Relaxed structures from a DFT study of one Al atom on free-standing monolayer h-BN with a 21.8° tilt boundary of pentagons and heptagons, with B-B bonds

They can include metastable forms and reference structures, such as a clean host or a free molecule. Learned potentials proposed many of the starting structures, and made any amorphous part.

A slab (AlB48N48, net moment 1 μB), relaxed in r2SCAN+rVV10:
97
Lattice="13.252 0 0 0 19.331 0 0 0 14" pbc="T T F"
N 3.401 9.67 4.932
N 10.029 9.67 4.911
B 4.264 8.561 5.049
B 10.892 8.562 5.03
N 5.637 8.953 5.097
N 12.265 8.953 5.089
N 5.637 10.382 5.116
N 12.265 10.382 5.107
B 4.264 10.774 5.078
B 10.892 10.774 5.059
B 2.008 9.667 5.198
B 8.635 9.667 5.178
N 3.773 7.271 5.275
N 10.4 7.271 5.25
B 0.029 7.984 5.321
B 6.655 7.984 5.32
N 1.439 8.305 5.341
N 8.066 8.305 5.323
N 3.773 12.059 5.333
N 10.4 12.059 5.308
B 2.348 7.144 5.43
B 8.975 7.145 5.406
N 1.439 11.026 5.371
N 8.066 11.025 5.354
B 0.029 11.347 5.358
B 6.655 11.346 5.357
B 11.375 6.262 5.531
N 6.16 6.608 5.514
N 12.788 6.607 5.507
B 2.348 12.185 5.483
B 8.974 12.184 5.459
B 4.748 6.263 5.554
N 6.16 12.719 5.574
N 12.788 12.72 5.567
B 4.748 13.064 5.619
B 11.375 13.065 5.596
N 1.879 5.81 5.717
N 8.504 5.811 5.69
B 0.466 5.534 5.763
B 7.093 5.536 5.757
N 1.879 13.517 5.782
N 8.504 13.515 5.757
B 0.466 13.792 5.829
B 7.093 13.79 5.823
B 9.458 4.746 5.929
N 4.267 4.949 5.891
N 10.893 4.948 5.855
N 10.893 14.378 5.925
B 2.831 4.745 5.966
N 4.267 14.377 5.959
B 2.831 14.581 6.034
B 9.458 14.58 5.998
B 5.22 3.888 6.132
B 11.843 3.884 6.104
N 6.624 4.196 6.055
N 13.249 4.194 6.052
N 6.624 15.129 6.123
N 13.249 15.132 6.119
B 5.22 15.438 6.196
B 11.843 15.442 6.169
B 7.561 3.144 6.339
N 2.354 3.437 6.334
N 8.979 3.441 6.287
N 4.757 2.549 6.446
N 11.376 2.549 6.406
B 0.924 3.137 6.355
N 2.354 15.89 6.398
N 8.979 15.886 6.354
B 0.924 16.191 6.414
B 7.561 16.183 6.4
N 4.757 16.78 6.498
N 11.376 16.779 6.46
B 5.678 1.409 6.613
B 12.286 1.41 6.605
N 0.434 1.798 6.642
N 7.081 1.794 6.639
B 3.334 2.426 6.627
B 9.952 2.418 6.577
B 9.952 16.912 6.631
B 5.678 17.923 6.644
B 12.286 17.921 6.637
N 5.141 0.002 6.74
B 3.334 16.906 6.679
N 0.434 17.534 6.683
N 7.081 17.537 6.681
N 11.74 0.002 6.757
B 3.711 0.003 6.971
B 10.303 0.004 6.988
B 1.42 0.811 6.962
B 8.075 0.833 6.972
N 9.47 1.18 7.029
B 1.42 18.527 6.983
B 8.076 18.505 6.994
N 2.855 1.165 7.066
N 2.856 18.174 7.096
N 9.471 18.159 7.062
Al 2.312 0.025 9.089

A slab (AlB48N48, net moment 1 μB), relaxed in r2SCAN+rVV10:
97
Lattice="13.252 0 0 0 19.331 0 0 0 14" pbc="T T F"
N 3.398 9.653 5.001
N 10.024 9.652 4.986
B 4.261 8.543 5.109
B 10.888 8.543 5.09
N 12.261 8.935 5.149
B 10.887 10.755 5.143
N 5.634 8.935 5.164
N 5.633 10.364 5.192
N 12.26 10.363 5.183
B 4.261 10.757 5.154
N 10.396 7.25 5.296
N 3.77 7.251 5.322
B 2.004 9.648 5.262
B 8.63 9.648 5.251
B 0.026 7.964 5.371
B 6.652 7.963 5.378
N 1.435 8.285 5.392
N 8.062 8.284 5.384
N 1.435 11.006 5.444
N 8.061 11.006 5.435
B 0.025 11.326 5.436
B 6.651 11.329 5.436
N 3.768 12.041 5.413
N 10.394 12.038 5.401
N 12.784 6.586 5.545
B 2.345 7.123 5.473
B 8.971 7.122 5.455
B 8.969 12.164 5.547
B 4.745 6.239 5.595
B 11.372 6.239 5.568
N 6.158 6.586 5.561
B 2.343 12.164 5.564
N 1.876 5.788 5.75
N 8.502 5.785 5.731
N 6.155 12.702 5.656
N 12.782 12.7 5.655
B 4.743 13.048 5.699
B 11.369 13.043 5.687
B 0.464 5.513 5.797
B 7.089 5.51 5.8
N 8.499 13.497 5.843
N 4.265 4.924 5.922
N 10.89 4.922 5.886
N 1.873 13.495 5.871
B 0.462 13.768 5.921
B 7.087 13.774 5.907
B 2.829 4.721 5.997
B 9.455 4.72 5.966
N 4.262 14.36 6.038
N 10.887 14.357 6.013
B 11.842 3.864 6.14
N 6.622 4.171 6.1
N 13.246 4.173 6.089
B 2.826 14.562 6.118
B 9.451 14.562 6.081
B 5.215 3.86 6.173
N 6.619 15.114 6.204
N 13.243 15.109 6.221
N 8.978 3.414 6.333
B 5.214 15.427 6.272
B 11.836 15.418 6.251
B 0.929 3.125 6.406
B 7.557 3.12 6.394
N 2.351 3.419 6.364
N 8.973 15.872 6.431
N 4.754 2.526 6.493
N 11.375 2.527 6.454
N 2.347 15.868 6.479
B 0.927 16.155 6.526
B 7.553 16.171 6.481
N 11.366 16.761 6.517
B 9.95 2.397 6.638
N 4.755 16.767 6.561
B 5.667 1.388 6.691
B 12.295 1.413 6.679
N 0.437 1.79 6.729
N 7.078 1.774 6.716
B 3.324 2.395 6.669
B 3.328 16.905 6.732
B 9.943 16.898 6.707
B 5.666 17.914 6.729
B 12.273 17.883 6.726
N 0.427 17.513 6.821
N 7.076 17.526 6.769
N 5.128 19.319 6.849
N 11.755 19.317 6.895
B 1.437 0.811 7.074
B 8.07 0.819 7.065
N 2.848 1.162 7.134
N 9.472 1.166 7.122
N 2.857 18.155 7.137
B 1.45 18.515 7.083
B 8.069 18.489 7.091
B 3.683 19.325 7.074
B 10.297 19.32 7.103
N 9.471 18.142 7.158
Al 0.133 18.729 9.014

A slab (AlB48N48, net moment 1 μB), relaxed in r2SCAN+rVV10:
97
Lattice="13.252 0 0 0 19.331 0 0 0 14" pbc="T T F"
N 3.4 9.667 5.019
N 10.026 9.668 5.001
B 4.263 8.558 5.127
B 10.889 8.558 5.102
N 5.636 8.949 5.18
N 12.262 8.949 5.163
N 5.636 10.378 5.209
N 12.262 10.378 5.199
B 4.264 10.771 5.172
B 10.89 10.77 5.159
N 3.77 7.265 5.338
N 10.396 7.264 5.302
B 2.006 9.664 5.279
B 8.632 9.663 5.265
B 0.027 7.979 5.385
B 6.653 7.977 5.388
N 1.436 8.3 5.41
N 8.063 8.298 5.392
N 3.773 12.054 5.431
N 10.398 12.053 5.42
B 2.345 7.139 5.492
B 8.971 7.136 5.458
N 1.438 11.021 5.459
N 8.064 11.021 5.454
B 0.028 11.341 5.451
B 6.654 11.342 5.456
B 4.745 6.252 5.606
B 11.371 6.254 5.572
N 6.157 6.598 5.568
N 12.784 6.599 5.557
B 2.347 12.18 5.577
B 8.973 12.179 5.568
N 8.501 5.798 5.725
N 6.16 12.715 5.678
N 12.786 12.713 5.669
B 4.748 13.061 5.719
B 11.374 13.058 5.705
B 0.464 5.529 5.816
B 7.089 5.522 5.798
N 1.875 5.803 5.772
N 4.264 4.936 5.932
N 10.889 4.935 5.881
N 1.878 13.51 5.879
N 8.504 13.51 5.87
B 0.466 13.784 5.929
B 7.091 13.787 5.933
B 2.828 4.736 6.014
B 9.453 4.73 5.953
N 10.892 14.371 6.037
B 11.838 3.877 6.135
N 6.621 4.182 6.093
N 13.245 4.186 6.11
N 4.268 14.373 6.057
B 2.831 14.577 6.13
B 9.457 14.575 6.112
B 5.216 3.872 6.173
N 6.624 15.126 6.234
N 13.248 15.123 6.224
N 8.975 3.423 6.31
B 5.218 15.439 6.298
B 11.844 15.432 6.275
N 11.368 2.538 6.424
B 0.928 3.147 6.435
B 7.555 3.128 6.379
N 2.348 3.432 6.382
N 4.757 2.537 6.488
N 2.353 15.881 6.489
N 8.981 15.883 6.471
B 0.931 16.177 6.522
B 7.559 16.18 6.516
B 9.945 2.406 6.612
N 4.756 16.778 6.593
N 11.377 16.774 6.563
B 5.667 1.395 6.688
B 12.274 1.424 6.679
N 7.079 1.781 6.704
B 3.33 2.402 6.662
B 9.953 16.909 6.748
B 12.298 17.896 6.746
N 0.429 1.797 6.764
B 3.326 16.914 6.768
N 0.44 17.519 6.811
N 7.08 17.535 6.801
B 5.669 17.921 6.756
N 5.13 19.326 6.861
N 11.757 19.329 6.904
B 10.299 0.001 7.111
B 1.451 0.804 7.063
B 8.071 0.83 7.061
N 2.859 1.166 7.103
N 9.473 1.179 7.106
B 1.439 18.509 7.121
B 8.072 18.502 7.114
B 3.685 19.326 7.088
N 2.851 18.16 7.197
N 9.475 18.155 7.191
Al 0.132 0.675 8.999

A slab (AlB48N48, net moment 1 μB), relaxed in r2SCAN+rVV10:
97
Lattice="13.252 0 0 0 19.331 0 0 0 14" pbc="T T F"
Al 2.33 0 5.862
N 3.402 9.665 5.96
N 10.028 9.665 5.951
B 4.265 8.56 6.099
B 10.891 8.559 6.093
N 5.639 8.952 6.145
N 12.264 8.952 6.142
N 5.638 10.38 6.145
N 12.264 10.38 6.141
B 4.265 10.771 6.099
B 10.891 10.772 6.09
B 2.01 9.666 6.24
B 8.636 9.666 6.232
N 10.399 7.275 6.349
N 10.399 12.057 6.344
N 3.773 7.276 6.356
B 0.029 7.99 6.4
B 6.656 7.989 6.397
N 1.439 8.31 6.41
N 8.066 8.309 6.403
N 1.439 11.021 6.409
N 8.066 11.023 6.401
B 0.029 11.342 6.398
B 6.656 11.342 6.395
N 3.773 12.055 6.355
B 2.348 7.155 6.519
B 8.975 7.152 6.511
B 2.348 12.176 6.518
B 8.975 12.18 6.506
N 6.162 6.618 6.617
N 12.785 6.62 6.622
N 6.162 12.714 6.615
N 12.785 12.712 6.618
B 4.749 6.274 6.655
B 11.373 6.274 6.656
B 4.749 13.057 6.653
B 11.373 13.058 6.651
N 1.877 5.83 6.836
N 8.505 5.825 6.824
N 1.877 13.501 6.834
N 8.505 13.507 6.818
B 0.464 5.554 6.897
B 7.095 5.551 6.885
B 0.464 13.777 6.894
B 7.095 13.781 6.881
N 4.269 4.965 7.005
N 10.891 4.967 7.009
N 4.269 14.366 7.003
N 10.891 14.365 7.003
B 2.831 4.769 7.078
B 9.458 4.762 7.079
B 2.831 14.562 7.077
B 9.458 14.57 7.073
N 6.628 4.215 7.196
N 13.244 4.223 7.212
N 6.628 15.116 7.193
N 13.244 15.109 7.209
B 5.226 3.907 7.253
B 11.839 3.905 7.266
B 5.226 15.424 7.251
B 11.839 15.426 7.262
N 2.352 3.46 7.422
N 8.979 3.457 7.442
N 2.352 15.871 7.422
N 8.979 15.875 7.437
N 4.766 2.563 7.538
B 0.92 3.163 7.489
B 7.562 3.16 7.482
B 0.92 16.168 7.489
B 7.562 16.172 7.478
N 4.766 16.768 7.537
B 3.337 2.437 7.626
N 11.372 2.567 7.563
N 11.372 16.764 7.56
B 3.337 16.893 7.628
B 5.684 1.417 7.717
B 12.28 1.425 7.743
B 9.949 2.429 7.721
B 9.949 16.902 7.717
B 5.684 17.914 7.716
B 12.281 17.906 7.743
N 5.156 0 7.832
N 0.423 1.827 7.774
N 7.083 1.805 7.766
N 0.423 17.504 7.776
N 7.083 17.526 7.764
B 3.712 0 7.936
N 11.743 0 7.863
B 1.413 0.806 7.933
N 2.847 1.147 7.898
N 2.847 18.183 7.9
B 1.413 18.525 7.934
B 10.304 0 8.082
B 8.075 0.831 8.074
N 9.47 1.177 8.138
N 9.47 18.154 8.136
B 8.075 18.5 8.072

A slab (AlB48N48, net moment 1 μB), relaxed in r2SCAN+rVV10:
97
Lattice="13.252 0 0 0 19.331 0 0 0 14" pbc="T T F"
Al 0.855 0.388 5.813
N 3.394 9.661 6.004
N 10.018 9.661 5.973
B 4.256 8.555 6.136
B 10.881 8.555 6.111
B 4.256 10.768 6.136
B 10.881 10.768 6.106
N 5.629 8.947 6.184
N 12.255 8.947 6.16
N 5.629 10.375 6.184
N 12.255 10.376 6.157
B 2 9.662 6.265
B 8.625 9.662 6.251
N 10.39 12.055 6.349
N 3.765 7.267 6.374
N 10.389 7.268 6.358
B 0.02 7.983 6.407
B 6.646 7.981 6.419
N 1.43 8.301 6.422
N 8.057 8.302 6.419
N 1.43 11.021 6.422
N 8.057 11.021 6.415
B 0.02 11.341 6.405
B 6.647 11.343 6.417
N 3.765 12.055 6.374
B 2.339 7.142 6.521
B 8.964 7.144 6.518
B 2.339 12.181 6.522
B 8.965 12.181 6.511
B 11.364 6.264 6.648
N 6.152 6.606 6.626
N 12.777 6.609 6.613
N 6.152 12.717 6.623
N 12.777 12.715 6.61
B 11.365 13.06 6.642
B 4.739 6.259 6.659
B 4.739 13.064 6.658
N 1.87 5.807 6.807
N 8.495 5.813 6.82
N 1.87 13.514 6.81
N 8.495 13.511 6.813
B 0.457 5.539 6.864
B 7.083 5.535 6.882
B 0.457 13.786 6.866
B 7.084 13.788 6.877
B 2.824 4.74 7.048
N 4.258 4.945 6.991
N 10.883 4.952 6.99
N 4.259 14.378 6.988
N 10.883 14.371 6.983
B 2.823 14.583 7.049
B 9.447 4.749 7.067
B 9.448 14.574 7.06
B 5.211 3.883 7.245
B 11.831 3.892 7.233
N 6.615 4.197 7.184
N 13.238 4.199 7.158
N 6.616 15.126 7.179
N 13.238 15.123 7.163
B 5.211 15.44 7.241
B 11.834 15.431 7.231
B 0.923 3.149 7.42
N 2.344 3.426 7.389
N 8.969 3.445 7.433
N 2.344 15.894 7.389
N 8.97 15.88 7.424
B 0.921 16.181 7.433
N 11.365 2.556 7.547
B 7.548 3.143 7.477
B 7.549 16.18 7.469
N 4.752 16.777 7.546
N 11.366 16.767 7.54
N 4.751 2.547 7.556
B 5.662 1.401 7.744
B 12.259 1.41 7.699
N 0.431 1.78 7.666
B 3.326 2.408 7.721
B 9.938 2.42 7.715
B 3.322 16.917 7.693
B 9.941 16.903 7.707
N 0.427 17.529 7.707
B 5.661 17.921 7.736
B 12.276 17.903 7.709
N 7.07 1.792 7.774
N 7.069 17.532 7.768
N 11.731 19.328 7.844
N 5.123 19.328 7.884
B 1.452 0.805 8.039
B 1.446 18.518 7.972
B 8.062 0.825 8.086
N 9.462 1.172 8.14
N 2.848 18.16 8.122
N 9.462 18.15 8.138
B 8.063 18.496 8.084
B 3.681 19.329 8.119
B 10.288 19.326 8.077
N 2.854 1.176 8.187

A slab (AlB48N48, net moment 1 μB), relaxed in r2SCAN+rVV10:
97
Lattice="13.252 0 0 0 19.331 0 0 0 14" pbc="T T F"
Al 0.866 18.972 5.82
N 3.411 9.651 6.015
N 10.035 9.651 6.006
B 4.274 10.76 6.13
B 10.898 10.759 6.118
B 4.274 8.546 6.165
B 10.898 8.547 6.158
N 5.646 8.94 6.21
N 12.271 8.94 6.195
N 5.646 10.368 6.188
N 12.271 10.368 6.171
B 2.017 9.654 6.274
B 8.641 9.654 6.278
N 3.782 12.053 6.342
N 10.406 12.051 6.339
N 3.782 7.261 6.416
N 10.406 7.265 6.42
B 0.037 7.976 6.446
N 1.447 11.018 6.41
N 8.073 11.017 6.419
B 0.037 11.336 6.395
B 6.663 11.338 6.409
B 6.663 7.975 6.458
N 1.447 8.296 6.45
N 8.073 8.297 6.461
B 2.357 12.179 6.489
B 8.981 12.176 6.5
B 2.356 7.136 6.562
B 8.981 7.139 6.574
N 6.168 12.716 6.594
N 12.794 12.713 6.582
B 4.756 13.063 6.618
B 11.381 13.058 6.617
B 4.756 6.254 6.706
B 11.382 6.261 6.711
N 6.169 6.602 6.674
N 12.794 6.605 6.668
N 1.886 13.518 6.76
N 8.512 13.51 6.786
B 0.474 13.785 6.822
B 7.1 13.788 6.844
B 0.474 5.534 6.921
B 7.1 5.532 6.935
N 1.887 5.805 6.857
N 8.512 5.81 6.88
N 4.275 14.381 6.939
N 4.276 4.941 7.037
N 10.9 14.372 6.951
B 2.841 14.585 6.997
B 9.464 14.574 7.03
B 2.84 4.735 7.097
B 9.465 4.747 7.129
N 10.9 4.951 7.055
N 0.003 15.126 7.116
N 6.632 15.128 7.141
N 0.003 4.197 7.22
N 6.633 4.193 7.234
B 5.227 15.441 7.2
B 11.848 15.432 7.198
B 5.228 3.878 7.288
B 11.851 3.889 7.294
N 2.361 15.898 7.342
N 2.361 3.424 7.436
N 8.985 15.878 7.399
B 0.94 16.174 7.382
B 7.565 16.178 7.444
B 0.938 3.137 7.483
B 7.566 3.139 7.523
N 8.986 3.44 7.488
N 4.768 16.775 7.521
N 11.382 16.764 7.526
N 4.769 2.539 7.584
N 11.383 2.551 7.596
N 0.447 17.539 7.649
B 12.293 1.414 7.748
N 0.444 1.788 7.747
B 3.34 2.399 7.732
B 3.343 16.911 7.688
B 9.955 16.898 7.695
B 5.679 17.916 7.729
B 12.275 17.908 7.693
B 5.678 1.395 7.764
N 7.086 1.784 7.807
B 9.957 2.414 7.763
N 7.087 17.526 7.756
N 5.14 19.317 7.892
N 11.747 19.319 7.864
B 1.464 0.796 7.999
B 1.469 18.508 8.035
B 8.079 0.816 8.116
N 9.478 18.14 8.139
B 8.079 18.487 8.089
B 3.698 19.314 8.129
B 10.305 19.318 8.099
N 2.865 1.152 8.154
N 9.478 1.162 8.18
N 2.871 18.134 8.176
